Relaxed structures from a DFT study of Si at the coincidence interface of Rh(111) with bcc Ta(110)

They can include metastable forms and reference structures, such as a clean host or a free molecule. Learned potentials proposed many of the starting structures, and made any amorphous part.

A periodic cell (Rh83SiTa40), relaxed in r2SCAN with the first 22 atoms held:
124
Lattice="-4.0309 6.9817 0 -6.7181 -6.9817 0 -1.6862 0.5122 24.852" pbc="T T T"
Ta -6.962 -2.056 20.617
Ta -7.423 0.761 20.642
Ta -2.049 0.761 20.642
Ta -5.618 4.926 20.617
Ta -9.33 -3.496 20.652
Ta -9.821 -0.754 20.651
Ta -4.446 -0.754 20.651
Ta -10.343 2.073 20.652
Ta -4.969 2.073 20.652
Ta -7.986 3.486 20.652
Rh -5.959 -2.443 22.842
Rh -4.616 4.539 22.842
Rh -7.479 -4.71 22.873
Rh -8.701 -2.368 22.888
Rh -7.414 -0.171 22.936
Rh -8.74 2.199 22.877
Rh -3.366 2.199 22.877
Rh -6.136 2.272 22.873
Rh -7.358 4.614 22.888
Rh -6.07 6.811 22.936
Rh -10.134 -0.016 22.974
Rh -4.759 -0.016 22.974
Rh -7.071 -6.05 0.293
Rh -8.384 -3.72 0.296
Rh -5.709 -3.696 0.276
Rh -9.746 -1.392 0.299
Rh -7.091 -1.359 0.313
Rh -4.371 -1.392 0.3
Rh -1.715 -1.36 0.312
Rh -5.726 0.932 0.296
Rh -8.429 0.982 0.318
Rh -3.054 0.981 0.317
Rh -7.039 3.26 0.296
Rh -4.363 3.286 0.27
Rh -7.065 -4.479 2.482
Rh -8.414 -2.154 2.487
Rh -5.728 -2.151 2.486
Rh -3.036 -2.154 2.485
Rh -9.761 0.173 2.483
Rh -7.076 0.18 2.484
Rh -4.385 0.174 2.489
Rh -1.7 0.178 2.485
Rh -8.408 2.516 2.49
Rh -5.714 2.504 2.48
Rh -3.036 2.514 2.484
Rh -4.383 4.83 2.486
Rh -5.729 -5.254 4.668
Rh -7.071 -2.926 4.681
Rh -4.385 -2.933 4.673
Rh -8.413 -0.597 4.677
Rh -5.726 -0.597 4.673
Rh -3.041 -0.599 4.677
Rh -7.074 1.733 4.661
Rh -4.382 1.728 4.677
Rh -1.691 1.733 4.666
Rh -3.041 4.05 4.684
Rh -5.73 4.052 4.682
Rh -4.386 6.383 4.679
Rh -7.074 -6.021 6.862
Rh -8.426 -3.708 6.88
Rh -5.73 -3.718 6.869
Rh -9.754 -1.372 6.875
Rh -7.071 -1.381 6.857
Rh -4.388 -1.361 6.876
Rh -5.718 0.947 6.877
Rh -3.048 0.939 6.885
Rh -8.41 0.964 6.861
Rh -7.083 3.283 6.873
Rh -4.391 3.268 6.878
Rh -5.72 5.597 6.87
Rh -5.717 -2.167 9.024
Rh -3.06 -2.071 9.044
Rh -7.039 0.162 9.023
Si -4.396 0.229 8.991
Rh -1.654 0.171 9.042
Rh -4.365 4.796 9.046
Rh -7.107 -4.453 9.06
Rh -8.406 -2.122 9.058
Rh -9.763 0.201 9.058
Rh -3.093 2.436 9.103
Rh -8.425 2.512 9.074
Rh -5.749 2.506 9.059
Rh -5.661 -0.608 11.143
Rh -3.067 -0.481 11.223
Rh -4.345 6.325 11.238
Rh -9.683 -2.933 11.312
Rh -7.072 -2.853 11.335
Rh -4.312 -2.927 11.305
Rh -8.397 -0.501 11.273
Rh -7.116 1.703 11.31
Rh -1.746 1.694 11.333
Rh -5.739 4.127 11.327
Rh -9.856 1.777 11.354
Rh -4.488 1.795 11.396
Ta -7.805 -4.166 13.549
Ta -5.442 -2.753 13.544
Ta -2.977 -1.445 13.532
Ta -5.973 0.055 13.522
Ta -6.46 2.797 13.546
Ta -4.113 4.226 13.545
Ta -8.375 -1.445 13.56
Ta -11.341 0.075 13.558
Ta -8.838 1.379 13.581
Ta -3.46 1.37 13.598
Ta -6.333 -4.881 15.944
Ta -9.32 -3.476 15.92
Ta -6.891 -2.097 15.918
Ta -9.849 -0.689 15.917
Ta -4.473 -0.692 15.899
Ta -7.41 0.701 15.918
Ta -2.04 0.707 15.932
Ta -4.991 2.102 15.941
Ta -7.974 3.501 15.914
Ta -5.553 4.89 15.916
Ta -7.817 -4.188 18.281
Ta -5.428 -2.785 18.256
Ta -8.378 -1.39 18.268
Ta -3.005 -1.39 18.266
Ta -11.317 0.004 18.287
Ta -5.942 0.004 18.281
Ta -8.898 1.409 18.279
Ta -3.526 1.409 18.278
Ta -6.473 2.793 18.278
Ta -4.086 4.197 18.259

A periodic cell (Rh84SiTa40), relaxed in r2SCAN with the first 22 atoms held:
125
Lattice="-4.0309 6.9817 0 -6.7181 -6.9817 0 -1.6862 0.5122 24.852" pbc="T T T"
Ta -6.962 -2.056 20.617
Ta -7.423 0.761 20.642
Ta -2.049 0.761 20.642
Ta -5.618 4.926 20.617
Ta -9.33 -3.496 20.652
Ta -9.821 -0.754 20.651
Ta -4.446 -0.754 20.651
Ta -10.343 2.073 20.652
Ta -4.969 2.073 20.652
Ta -7.986 3.486 20.652
Rh -5.959 -2.443 22.842
Rh -4.616 4.539 22.842
Rh -7.479 -4.71 22.873
Rh -8.701 -2.368 22.888
Rh -7.414 -0.171 22.936
Rh -8.74 2.199 22.877
Rh -3.366 2.199 22.877
Rh -6.136 2.272 22.873
Rh -7.358 4.614 22.888
Rh -6.07 6.811 22.936
Rh -10.134 -0.016 22.974
Rh -4.759 -0.016 22.974
Rh -5.7 -3.695 0.248
Rh -7.062 -6.047 0.278
Rh -8.373 -3.717 0.275
Rh -9.737 -1.387 0.281
Rh -7.08 -1.355 0.29
Rh -4.365 -1.389 0.279
Rh -1.709 -1.355 0.299
Rh -5.717 0.936 0.275
Rh -8.42 0.985 0.297
Rh -3.045 0.986 0.297
Rh -7.033 3.264 0.276
Rh -4.356 3.293 0.251
Rh -5.715 -2.153 2.443
Rh -5.703 2.513 2.44
Rh -3.018 2.523 2.447
Rh -7.048 -4.472 2.454
Rh -8.392 -2.146 2.45
Rh -3.025 -2.149 2.457
Rh -9.745 0.182 2.459
Rh -7.061 0.182 2.456
Rh -4.372 0.176 2.451
Rh -1.687 0.186 2.461
Rh -8.397 2.519 2.452
Rh -4.365 4.841 2.454
Rh -5.712 -5.243 4.635
Rh -7.052 -2.924 4.645
Rh -4.369 -2.922 4.633
Rh -8.395 -0.589 4.643
Rh -5.709 -0.614 4.615
Rh -3.024 -0.588 4.644
Rh -7.053 1.74 4.614
Rh -4.365 1.736 4.606
Rh -1.682 1.738 4.635
Rh -5.709 4.072 4.623
Rh -3.004 4.072 4.622
Rh -4.366 6.397 4.64
Rh -5.734 0.894 6.727
Rh -4.327 3.334 6.732
Rh -7.058 -6.003 6.811
Rh -8.393 -3.692 6.828
Rh -5.702 -3.694 6.836
Rh -9.731 -1.358 6.822
Rh -7.052 -1.383 6.834
Rh -4.372 -1.382 6.822
Rh -8.385 0.971 6.822
Rh -3.041 0.969 6.821
Rh -7.045 3.287 6.792
Rh -5.699 5.616 6.825
Rh -5.504 2.386 8.731
Rh -7.07 -4.435 9.04
Rh -5.705 -2.157 9.03
Rh -8.4 -2.141 9.019
Rh -3.012 -2.053 8.994
Rh -9.744 0.222 8.95
Rh -7.044 0.174 9.036
Rh -1.69 0.21 8.972
Rh -8.449 2.479 9.039
Rh -2.997 2.546 9.041
Rh -4.382 0.154 9.051
Rh -4.364 4.814 9.059
Si -6.642 3.13 10.385
Rh -11.062 -0.433 11.04
Rh -8.523 -0.633 11.148
Rh -7.08 -2.853 11.345
Rh -5.742 -0.629 11.256
Rh -3.104 -0.343 11.329
Rh -1.786 1.78 11.274
Rh -4.347 -2.842 11.445
Rh -4.643 1.918 11.398
Rh -2.994 4.077 11.421
Rh -9.915 1.811 11.467
Rh -7.285 1.431 11.655
Rh -5.617 4.554 11.746
Ta -11.398 0.006 13.499
Ta -7.84 -4.19 13.561
Ta -8.331 -1.417 13.557
Ta -3.498 1.385 13.597
Ta -5.507 -2.764 13.657
Ta -3.092 -1.413 13.684
Ta -5.949 0.079 13.657
Ta -8.915 1.381 13.712
Ta -6.485 2.83 13.659
Ta -4.035 4.18 13.732
Ta -9.864 -0.699 15.916
Ta -2.056 0.689 15.937
Ta -6.371 -4.882 15.983
Ta -9.307 -3.503 15.984
Ta -6.924 -2.087 15.972
Ta -4.502 -0.686 16.003
Ta -7.434 0.71 15.992
Ta -5 2.1 16.005
Ta -7.998 3.505 15.992
Ta -5.572 4.883 15.996
Ta -7.825 -4.197 18.296
Ta -5.441 -2.786 18.292
Ta -8.39 -1.391 18.289
Ta -3.011 -1.391 18.304
Ta -11.323 -0.002 18.295
Ta -5.955 0.007 18.321
Ta -8.916 1.404 18.3
Ta -3.531 1.403 18.303
Ta -6.485 2.793 18.319
Ta -4.09 4.192 18.285

A periodic cell (Rh83SiTa40), relaxed in r2SCAN with the first 22 atoms held:
124
Lattice="-4.0309 6.9817 0 -6.7181 -6.9817 0 -1.6862 0.5122 24.852" pbc="T T T"
Ta -6.962 -2.056 20.617
Ta -7.423 0.761 20.642
Ta -2.049 0.761 20.642
Ta -5.618 4.926 20.617
Ta -9.33 -3.496 20.652
Ta -9.821 -0.754 20.651
Ta -4.446 -0.754 20.651
Ta -10.343 2.073 20.652
Ta -4.969 2.073 20.652
Ta -7.986 3.486 20.652
Rh -5.959 -2.443 22.842
Rh -4.616 4.539 22.842
Rh -7.479 -4.71 22.873
Rh -8.701 -2.368 22.888
Rh -7.414 -0.171 22.936
Rh -8.74 2.199 22.877
Rh -3.366 2.199 22.877
Rh -6.136 2.272 22.873
Rh -7.358 4.614 22.888
Rh -6.07 6.811 22.936
Rh -10.134 -0.016 22.974
Rh -4.759 -0.016 22.974
Rh -7.064 -6.049 0.293
Rh -8.378 -3.721 0.294
Rh -5.701 -3.695 0.271
Rh -9.742 -1.391 0.3
Rh -7.086 -1.36 0.311
Rh -4.366 -1.389 0.302
Rh -1.709 -1.36 0.314
Rh -5.722 0.93 0.3
Rh -8.422 0.981 0.315
Rh -3.049 0.98 0.316
Rh -7.035 3.261 0.295
Rh -4.359 3.287 0.27
Rh -7.052 -4.479 2.479
Rh -8.404 -2.157 2.485
Rh -5.719 -2.155 2.484
Rh -3.029 -2.156 2.485
Rh -9.753 0.174 2.483
Rh -7.068 0.178 2.49
Rh -4.374 0.174 2.494
Rh -1.687 0.181 2.485
Rh -8.4 2.514 2.483
Rh -5.708 2.503 2.477
Rh -3.023 2.515 2.482
Rh -4.374 4.829 2.49
Rh -5.713 -5.256 4.674
Rh -7.063 -2.93 4.681
Rh -4.369 -2.928 4.681
Rh -8.396 -0.596 4.667
Rh -5.717 -0.602 4.676
Rh -3.032 -0.596 4.666
Rh -7.053 1.733 4.676
Rh -4.371 1.723 4.658
Rh -1.684 1.728 4.678
Rh -5.714 4.053 4.676
Rh -3.029 4.053 4.682
Rh -4.371 6.379 4.677
Rh -7.059 -6.024 6.867
Rh -8.408 -3.705 6.877
Rh -5.716 -3.712 6.873
Rh -9.758 -1.379 6.888
Rh -7.056 -1.38 6.865
Rh -4.366 -1.362 6.867
Rh -8.392 0.947 6.866
Rh -5.705 0.955 6.868
Rh -3.025 0.954 6.872
Rh -7.067 3.279 6.868
Rh -4.377 3.288 6.88
Rh -5.706 5.596 6.869
Rh -5.691 -2.186 9.036
Rh -7.026 0.148 9.037
Rh -1.621 0.102 9.03
Rh -9.738 0.179 9.047
Si -4.346 4.761 8.967
Rh -7.089 -4.465 9.058
Rh -8.417 -2.131 9.07
Rh -3.022 -2.146 9.057
Rh -4.358 0.2 9.051
Rh -8.409 2.489 9.081
Rh -3.056 2.543 9.091
Rh -5.726 2.554 9.056
Rh -5.647 -0.682 11.222
Rh -4.296 6.236 11.181
Rh -7.033 -2.909 11.323
Rh -8.37 -0.539 11.274
Rh -2.987 -0.533 11.26
Rh -9.834 1.727 11.331
Rh -7.089 1.665 11.306
Rh -4.458 1.74 11.345
Rh -1.695 1.656 11.297
Rh -5.692 4.075 11.301
Rh -9.627 -2.991 11.374
Rh -4.276 -2.985 11.351
Ta -7.833 -4.152 13.54
Ta -11.357 0.084 13.512
Ta -5.987 0.084 13.54
Ta -6.482 2.832 13.538
Ta -5.462 -2.744 13.557
Ta -8.386 -1.43 13.573
Ta -3.004 -1.433 13.56
Ta -8.843 1.386 13.573
Ta -3.466 1.377 13.575
Ta -4.121 4.236 13.555
Ta -6.343 -4.869 15.933
Ta -9.325 -3.467 15.919
Ta -6.9 -2.084 15.928
Ta -9.865 -0.673 15.909
Ta -4.484 -0.677 15.912
Ta -7.424 0.716 15.926
Ta -2.044 0.714 15.922
Ta -4.998 2.112 15.935
Ta -7.983 3.515 15.922
Ta -5.556 4.9 15.922
Ta -7.819 -4.185 18.277
Ta -5.432 -2.78 18.26
Ta -8.383 -1.384 18.27
Ta -3.007 -1.384 18.27
Ta -11.322 0.01 18.283
Ta -5.947 0.011 18.285
Ta -8.904 1.414 18.277
Ta -3.527 1.416 18.274
Ta -6.477 2.797 18.278
Ta -4.089 4.201 18.257

A periodic cell (Rh83SiTa40), relaxed in r2SCAN with the first 22 atoms held:
124
Lattice="-4.0309 6.9817 0 -6.7181 -6.9817 0 -1.6862 0.5122 24.852" pbc="T T T"
Ta -6.962 -2.056 20.617
Ta -7.423 0.761 20.642
Ta -2.049 0.761 20.642
Ta -5.618 4.926 20.617
Ta -9.33 -3.496 20.652
Ta -9.821 -0.754 20.651
Ta -4.446 -0.754 20.651
Ta -10.343 2.073 20.652
Ta -4.969 2.073 20.652
Ta -7.986 3.486 20.652
Rh -5.959 -2.443 22.842
Rh -4.616 4.539 22.842
Rh -7.479 -4.71 22.873
Rh -8.701 -2.368 22.888
Rh -7.414 -0.171 22.936
Rh -8.74 2.199 22.877
Rh -3.366 2.199 22.877
Rh -6.136 2.272 22.873
Rh -7.358 4.614 22.888
Rh -6.07 6.811 22.936
Rh -10.134 -0.016 22.974
Rh -4.759 -0.016 22.974
Rh -7.061 -6.044 0.294
Rh -8.375 -3.715 0.296
Rh -5.698 -3.69 0.269
Rh -9.737 -1.386 0.299
Rh -7.082 -1.354 0.314
Rh -4.364 -1.386 0.297
Rh -1.707 -1.353 0.315
Rh -5.718 0.937 0.295
Rh -8.419 0.987 0.313
Rh -3.044 0.984 0.321
Rh -7.03 3.266 0.296
Rh -4.355 3.292 0.269
Rh -7.045 -4.466 2.477
Rh -8.398 -2.145 2.491
Rh -5.714 -2.145 2.484
Rh -3.024 -2.147 2.486
Rh -9.743 0.186 2.483
Rh -7.061 0.19 2.485
Rh -4.375 0.183 2.488
Rh -1.683 0.192 2.493
Rh -8.394 2.523 2.482
Rh -5.704 2.515 2.48
Rh -3.022 2.524 2.482
Rh -4.37 4.839 2.484
Rh -5.709 -5.242 4.675
Rh -7.055 -2.917 4.678
Rh -4.368 -2.916 4.682
Rh -8.395 -0.589 4.678
Rh -5.703 -0.582 4.664
Rh -3.021 -0.588 4.675
Rh -7.05 1.738 4.676
Rh -4.362 1.745 4.674
Rh -1.677 1.738 4.663
Rh -5.708 4.067 4.681
Rh -3.022 4.068 4.678
Rh -4.369 6.398 4.662
Rh -7.052 -6.007 6.865
Rh -8.408 -3.675 6.879
Rh -5.71 -3.702 6.872
Rh -9.722 -1.368 6.878
Rh -7.056 -1.376 6.876
Rh -4.36 -1.354 6.862
Rh -8.394 0.971 6.872
Rh -5.705 0.966 6.869
Rh -3.011 0.963 6.869
Rh -7.056 3.297 6.88
Rh -4.37 3.283 6.866
Rh -5.694 5.629 6.865
Rh -5.684 -2.151 9.036
Si -8.383 -2.102 8.994
Rh -7.04 0.143 9.041
Rh -9.717 0.181 9.05
Rh -1.633 0.19 9.035
Rh -4.316 4.812 9.039
Rh -7.104 -4.381 9.057
Rh -3.01 -2.106 9.055
Rh -4.369 0.213 9.052
Rh -8.414 2.512 9.083
Rh -5.73 2.541 9.06
Rh -3.03 2.529 9.077
Rh -5.652 -0.638 11.23
Rh -4.308 6.348 11.221
Rh -9.653 -2.901 11.289
Rh -4.286 -2.93 11.32
Rh -7.066 -2.837 11.314
Rh -8.379 -0.486 11.273
Rh -2.997 -0.488 11.257
Rh -7.1 1.713 11.298
Rh -1.723 1.72 11.305
Rh -5.708 4.128 11.332
Rh -9.838 1.804 11.358
Rh -4.463 1.794 11.363
Ta -7.819 -4.19 13.548
Ta -5.468 -2.773 13.54
Ta -11.37 0.052 13.548
Ta -6.483 2.805 13.541
Ta -4.116 4.207 13.535
Ta -8.383 -1.471 13.559
Ta -3.018 -1.457 13.55
Ta -5.999 0.059 13.551
Ta -8.849 1.35 13.576
Ta -3.475 1.359 13.584
Ta -6.345 -4.893 15.938
Ta -9.333 -3.489 15.914
Ta -6.905 -2.105 15.919
Ta -9.865 -0.703 15.912
Ta -4.49 -0.699 15.914
Ta -7.429 0.694 15.929
Ta -2.053 0.694 15.93
Ta -5.006 2.093 15.939
Ta -7.989 3.494 15.913
Ta -5.566 4.875 15.918
Ta -7.824 -4.193 18.278
Ta -5.435 -2.791 18.256
Ta -8.386 -1.395 18.268
Ta -3.01 -1.395 18.268
Ta -11.324 -0.002 18.285
Ta -5.95 -0.001 18.285
Ta -8.907 1.404 18.278
Ta -3.532 1.405 18.279
Ta -6.481 2.787 18.278
Ta -4.093 4.191 18.256

A periodic cell (Rh83SiTa40), relaxed in r2SCAN with the first 22 atoms held:
124
Lattice="-4.0309 6.9817 0 -6.7181 -6.9817 0 -1.6862 0.5122 24.852" pbc="T T T"
Ta -6.962 -2.056 20.617
Ta -7.423 0.761 20.642
Ta -2.049 0.761 20.642
Ta -5.618 4.926 20.617
Ta -9.33 -3.496 20.652
Ta -9.821 -0.754 20.651
Ta -4.446 -0.754 20.651
Ta -10.343 2.073 20.652
Ta -4.969 2.073 20.652
Ta -7.986 3.486 20.652
Rh -5.959 -2.443 22.842
Rh -4.616 4.539 22.842
Rh -7.479 -4.71 22.873
Rh -8.701 -2.368 22.888
Rh -7.414 -0.171 22.936
Rh -8.74 2.199 22.877
Rh -3.366 2.199 22.877
Rh -6.136 2.272 22.873
Rh -7.358 4.614 22.888
Rh -6.07 6.811 22.936
Rh -10.134 -0.016 22.974
Rh -4.759 -0.016 22.974
Rh -7.063 -6.043 0.297
Rh -8.378 -3.717 0.303
Rh -5.701 -3.691 0.27
Rh -9.74 -1.387 0.299
Rh -7.084 -1.355 0.313
Rh -4.365 -1.387 0.298
Rh -1.708 -1.355 0.313
Rh -5.72 0.937 0.296
Rh -8.42 0.986 0.315
Rh -3.047 0.986 0.314
Rh -7.032 3.266 0.294
Rh -4.357 3.292 0.271
Rh -7.047 -4.47 2.487
Rh -8.401 -2.147 2.486
Rh -5.713 -2.144 2.483
Rh -3.026 -2.147 2.486
Rh -9.748 0.181 2.484
Rh -7.061 0.187 2.491
Rh -4.374 0.18 2.483
Rh -1.688 0.186 2.486
Rh -8.394 2.521 2.482
Rh -5.708 2.511 2.48
Rh -3.026 2.521 2.487
Rh -4.372 4.838 2.487
Rh -5.714 -5.242 4.662
Rh -7.054 -2.925 4.666
Rh -4.369 -2.921 4.682
Rh -8.394 -0.589 4.677
Rh -5.711 -0.589 4.676
Rh -3.025 -0.589 4.677
Rh -7.052 1.736 4.677
Rh -4.36 1.744 4.662
Rh -1.679 1.739 4.671
Rh -5.712 4.059 4.681
Rh -3.02 4.066 4.683
Rh -4.365 6.393 4.68
Rh -7.051 -6.002 6.862
Rh -8.401 -3.688 6.876
Rh -5.715 -3.704 6.867
Rh -9.736 -1.363 6.865
Rh -7.045 -1.355 6.877
Rh -4.355 -1.371 6.865
Rh -8.382 0.954 6.888
Rh -5.718 0.957 6.879
Rh -3.021 0.967 6.863
Rh -7.062 3.29 6.877
Rh -4.366 3.277 6.873
Rh -5.701 5.615 6.872
Rh -5.686 -2.151 9.03
Si -7.009 0.179 8.962
Rh -1.648 0.173 9.041
Rh -4.338 4.813 9.042
Rh -7.077 -4.431 9.052
Rh -8.365 -2.056 9.053
Rh -3.016 -2.123 9.06
Rh -9.759 0.204 9.051
Rh -4.375 0.209 9.05
Rh -8.403 2.476 9.082
Rh -5.752 2.497 9.059
Rh -3.04 2.507 9.081
Rh -5.664 -0.635 11.19
Rh -8.339 -0.49 11.227
Rh -4.3 6.322 11.242
Rh -9.655 -2.939 11.327
Rh -7.049 -2.859 11.328
Rh -4.277 -2.941 11.336
Rh -2.997 -0.513 11.265
Rh -7.074 1.688 11.288
Rh -1.718 1.694 11.304
Rh -9.828 1.779 11.348
Rh -5.708 4.111 11.325
Rh -4.455 1.772 11.366
Ta -7.833 -4.159 13.542
Ta -5.474 -2.748 13.547
Ta -8.413 -1.437 13.538
Ta -6.016 0.07 13.533
Ta -6.501 2.811 13.543
Ta -4.136 4.218 13.547
Ta -3.017 -1.446 13.558
Ta -11.374 0.074 13.551
Ta -8.865 1.377 13.582
Ta -3.479 1.368 13.588
Ta -6.354 -4.88 15.941
Ta -9.34 -3.476 15.917
Ta -6.916 -2.092 15.914
Ta -9.87 -0.69 15.914
Ta -4.5 -0.688 15.906
Ta -7.434 0.705 15.925
Ta -2.059 0.706 15.931
Ta -5.01 2.102 15.938
Ta -7.996 3.505 15.917
Ta -5.569 4.887 15.922
Ta -7.827 -4.187 18.279
Ta -5.439 -2.784 18.256
Ta -8.387 -1.389 18.269
Ta -3.014 -1.389 18.269
Ta -11.326 0.005 18.287
Ta -5.952 0.004 18.282
Ta -8.907 1.411 18.278
Ta -3.535 1.41 18.278
Ta -6.483 2.793 18.278
Ta -4.095 4.197 18.258

A periodic cell (Rh83SiTa40), relaxed in r2SCAN with the first 22 atoms held:
124
Lattice="-4.0309 6.9817 0 -6.7181 -6.9817 0 -1.6862 0.5122 24.852" pbc="T T T"
Ta -6.962 -2.056 20.617
Ta -7.423 0.761 20.642
Ta -2.049 0.761 20.642
Ta -5.618 4.926 20.617
Ta -9.33 -3.496 20.652
Ta -9.821 -0.754 20.651
Ta -4.446 -0.754 20.651
Ta -10.343 2.073 20.652
Ta -4.969 2.073 20.652
Ta -7.986 3.486 20.652
Rh -5.959 -2.443 22.842
Rh -4.616 4.539 22.842
Rh -7.479 -4.71 22.873
Rh -8.701 -2.368 22.888
Rh -7.414 -0.171 22.936
Rh -8.74 2.199 22.877
Rh -3.366 2.199 22.877
Rh -6.136 2.272 22.873
Rh -7.358 4.614 22.888
Rh -6.07 6.811 22.936
Rh -10.134 -0.016 22.974
Rh -4.759 -0.016 22.974
Rh -7.07 -6.048 0.295
Rh -8.382 -3.72 0.296
Rh -5.707 -3.693 0.271
Rh -9.745 -1.39 0.298
Rh -7.089 -1.358 0.311
Rh -4.37 -1.389 0.299
Rh -1.713 -1.361 0.32
Rh -5.725 0.934 0.295
Rh -8.427 0.983 0.314
Rh -3.053 0.983 0.315
Rh -7.04 3.262 0.295
Rh -4.363 3.289 0.272
Rh -7.06 -4.476 2.483
Rh -8.407 -2.152 2.484
Rh -3.041 -2.152 2.491
Rh -5.727 -2.149 2.485
Rh -9.757 0.178 2.482
Rh -7.073 0.183 2.485
Rh -4.386 0.179 2.485
Rh -1.7 0.184 2.485
Rh -8.407 2.515 2.48
Rh -5.717 2.506 2.48
Rh -3.034 2.517 2.481
Rh -4.381 4.835 2.493
Rh -5.724 -5.249 4.668
Rh -7.071 -2.93 4.681
Rh -4.376 -2.923 4.669
Rh -8.413 -0.6 4.678
Rh -5.725 -0.601 4.678
Rh -3.034 -0.594 4.678
Rh -7.069 1.733 4.675
Rh -4.378 1.734 4.674
Rh -1.692 1.735 4.672
Rh -5.725 4.054 4.679
Rh -3.044 4.06 4.665
Rh -4.382 6.382 4.668
Rh -7.073 -6.013 6.867
Rh -8.403 -3.714 6.894
Rh -5.734 -3.721 6.872
Rh -9.755 -1.372 6.87
Rh -7.067 -1.377 6.868
Rh -4.378 -1.373 6.87
Rh -8.411 0.95 6.867
Rh -5.726 0.961 6.872
Rh -3.04 0.955 6.861
Rh -7.078 3.289 6.869
Rh -4.38 3.284 6.869
Rh -5.716 5.604 6.869
Si -7.129 -4.427 9.016
Rh -5.734 -2.222 9.042
Rh -7.055 0.161 9.039
Rh -4.396 0.201 9.049
Rh -1.673 0.202 9.038
Rh -4.358 4.816 9.034
Rh -8.399 -2.153 9.056
Rh -3.043 -2.121 9.057
Rh -9.795 0.258 9.052
Rh -8.428 2.508 9.075
Rh -5.758 2.532 9.06
Rh -3.046 2.494 9.08
Rh -5.708 -0.657 11.217
Rh -4.358 6.33 11.221
Rh -7.086 -2.877 11.326
Rh -4.317 -2.949 11.33
Rh -8.425 -0.504 11.254
Rh -3.053 -0.507 11.255
Rh -7.127 1.683 11.314
Rh -1.75 1.696 11.31
Rh -9.882 1.782 11.328
Rh -2.969 4.036 11.329
Rh -5.738 4.107 11.317
Rh -4.494 1.765 11.363
Ta -5.963 0.082 13.546
Ta -6.467 2.818 13.543
Ta -4.11 4.234 13.549
Ta -7.798 -4.169 13.553
Ta -5.452 -2.742 13.554
Ta -8.358 -1.441 13.55
Ta -2.987 -1.437 13.552
Ta -11.336 0.075 13.55
Ta -8.838 1.383 13.56
Ta -3.449 1.382 13.578
Ta -6.327 -4.877 15.938
Ta -9.316 -3.473 15.92
Ta -6.893 -2.085 15.92
Ta -9.844 -0.684 15.91
Ta -4.471 -0.682 15.911
Ta -7.412 0.713 15.925
Ta -2.036 0.711 15.927
Ta -4.987 2.106 15.936
Ta -7.975 3.509 15.918
Ta -5.551 4.892 15.92
Ta -7.816 -4.186 18.279
Ta -5.428 -2.782 18.258
Ta -8.378 -1.387 18.269
Ta -3.003 -1.385 18.27
Ta -11.315 0.007 18.284
Ta -5.942 0.007 18.285
Ta -8.897 1.413 18.277
Ta -3.524 1.412 18.277
Ta -6.473 2.796 18.278
Ta -4.085 4.199 18.258
